Relaxed structures: P-6m2 MoC(10-10) on C2/m Al2O3(100)

2 cells of MoC(10-10) on 1 of Al2O3(100), with [1-210] along [010]; the film is strained by −0.2% and −0.5% in the plane and +0.2% along its normal. The learned potential PET-MAD placed the film on the substrate, for up to three pairs of terminations. DFT then relaxed up to 6 Å on each side of the interface, with the rest of the substrate held and the rest of the film rigid, and the same atoms of each slab alone.

The interface (16 Al, 10 C, 10 Mo and 24 O atoms), relaxed in r2SCAN+rVV10:
60
Lattice="2.9028 0 0 0 5.6097 0 0 0 48" pbc="T T F"
O 1.452 1.139 7.187
O 1.451 4.311 7.212
Al 0 5.534 7.446
Al 1.452 2.719 8.026
O 0.001 2.703 9.041
O 0.001 5.559 9.265
Al 1.452 5.522 10.231
Al 0.001 2.798 10.922
O 1.452 3.965 11.015
O 1.452 1.454 11.12
O 0 2.636 12.868
O 0 0.106 12.996
Al 1.451 1.284 13.038
Al 0 4.162 13.806
O 1.451 4.113 14.788
O 1.451 1.406 14.897
Al 0 1.357 15.879
Al 1.451 4.235 16.647
O 0 5.413 16.689
O 0 2.883 16.817
O 1.451 4.061 18.57
O 1.451 1.531 18.698
Al 0 2.709 18.74
Al 1.451 5.587 19.508
O 0 5.538 20.49
O 0 2.831 20.599
Al 1.451 2.782 21.581
Al 0 0.05 22.349
O 1.451 1.228 22.39
O 1.451 4.308 22.519
O 0.002 5.486 24.28
O 0.002 2.951 24.395
Al 1.454 4.128 24.445
Al 0.002 1.403 25.218
O 1.454 1.373 26.204
O 1.453 4.236 26.305
Al 0.002 4.213 27.292
Al 1.453 1.402 28.072
O 0.002 0.124 28.199
O 0.002 2.676 28.166
C 1.452 1.41 30.155
C 1.452 4.211 30.308
Mo 0 0.007 30.764
Mo 0 2.806 30.771
C 0.001 1.405 32.487
C 0.001 4.211 32.507
Mo 1.452 0.005 33.309
Mo 1.452 2.807 33.31
C 1.453 1.405 34.989
C 1.453 4.21 34.989
Mo 0 0.006 35.831
Mo 0 2.811 35.831
C 2.902 1.406 37.511
C 2.902 4.21 37.511
Mo 1.452 0.007 38.356
Mo 1.452 2.812 38.356
C 1.451 1.404 40.078
C 1.451 4.209 40.078
Mo 2.902 0.005 40.788
Mo 2.902 2.81 40.788

The strained slab of P-6m2 MoC(10-10) alone (10 C and 10 Mo atoms), relaxed in r2SCAN+rVV10:
20
Lattice="2.9028 0 0 0 5.6097 0 0 0 24" pbc="T T F"
C 1.459 1.415 6.676
C 1.459 4.22 6.676
Mo 0.008 0.012 7.26
Mo 0.008 2.817 7.26
C 0.008 1.414 8.969
C 0.008 4.219 8.969
Mo 1.459 0.012 9.79
Mo 1.459 2.817 9.79
C 1.46 1.413 11.465
C 1.46 4.218 11.465
Mo 0.007 0.014 12.307
Mo 0.007 2.819 12.307
C 0.006 1.413 13.986
C 0.006 4.218 13.986
Mo 1.459 0.015 14.831
Mo 1.459 2.82 14.831
C 1.458 1.412 16.554
C 1.458 4.217 16.554
Mo 0.006 0.013 17.263
Mo 0.006 2.818 17.263
